Crystal record: AgHg2TlSe2S2 (Cm)

This crystal was derived from AgHg2InS4 (Cm; itself a constructed crystal) by replacing 50% of the S by Se in an ordered pattern, then replacing In by Tl.

Method
Structure relaxed by r2SCAN in our DFT code. Relaxed separately: PBEsol (our DFT code) and the machine-learned potential PET-MAD-S 1.6.

Computing times, on virtual CPUs of a shared AMD EPYC server
Method | k-points | One run
r2SCAN (our DFT code) | 6×4×6 | 2.1 min on 1 CPU
r2SCAN (VASP) | 6×4×6 | not given
PBEsol (our DFT code) | 6×4×6 | 77 s on 1 CPU
r2SCAN+SOC (our DFT code) | 6×4×6 | 3.3 min on 2 CPUs
MS0 (VASP) | 6×4×6 | not given
HSE06 (our DFT code) | 4×2×4 | 87 s on 2 CPUs
HISS (our DFT code) | 4×2×4 | 2.4 min on 1 CPU
PET-MAD-S 1.6 | n/a | under 1 s on 1 CPU
One run is the wall time to compute the 8-atom cell from scratch, at fixed geometry with those k-points, plus any analysis of its bands, orbitals and charges, which differs between methods. Semilocal runs correct the energies, forces and stresses of HSE06 (our DFT code) and HISS (our DFT code) for a coarse k-mesh, and a single run's time leaves them out.

The formation energy's elemental references include the S8 molecule.

Properties
Property | r2SCAN | PBEsol | PET-MAD-S 1.6
Formation energy (eV/atom) | −0.221 | −0.154 | −0.225
Volume per atom (Å³) | 27.54 | 26.81 | 27.64
Bulk modulus (GPa) | n/a | 47 | n/a
Shear modulus (GPa) | n/a | 13 | n/a
Debye temperature from elasticity (K) | n/a | 152 | n/a
Highest TO phonon at Γ (cm⁻¹) | 255 | 251 | 258

It has no band gap in r2SCAN. It has none in HSE06 either. The hybrid HISS in our DFT code disagrees on the band gap, giving 0.37 eV.

Stability
At 0 K, r2SCAN finds no imaginary vibration at the zone centre, though PET-MAD-S 1.6 finds a vibration that is very soft or unstable.

Structure
The crystal is monoclinic (Cm). Its primitive cell in POSCAR format:
AgHg2TlSe2S2
1.0
0 4.3005 0
-3.4251 0 6.4917
7.8865 -2.1503 0.0127
S Se Ag Tl Hg
2 2 1 1 2
Direct
0.9523 0.3028 0.9046
0.6925 0.697 0.3849
0.4312 0.7912 0.8625
0.184 0.1633 0.368
0.9942 0.0126 0.9884
0.5084 0.5433 0.0169
0.7686 0.1191 0.5373
0.2406 0.5583 0.4813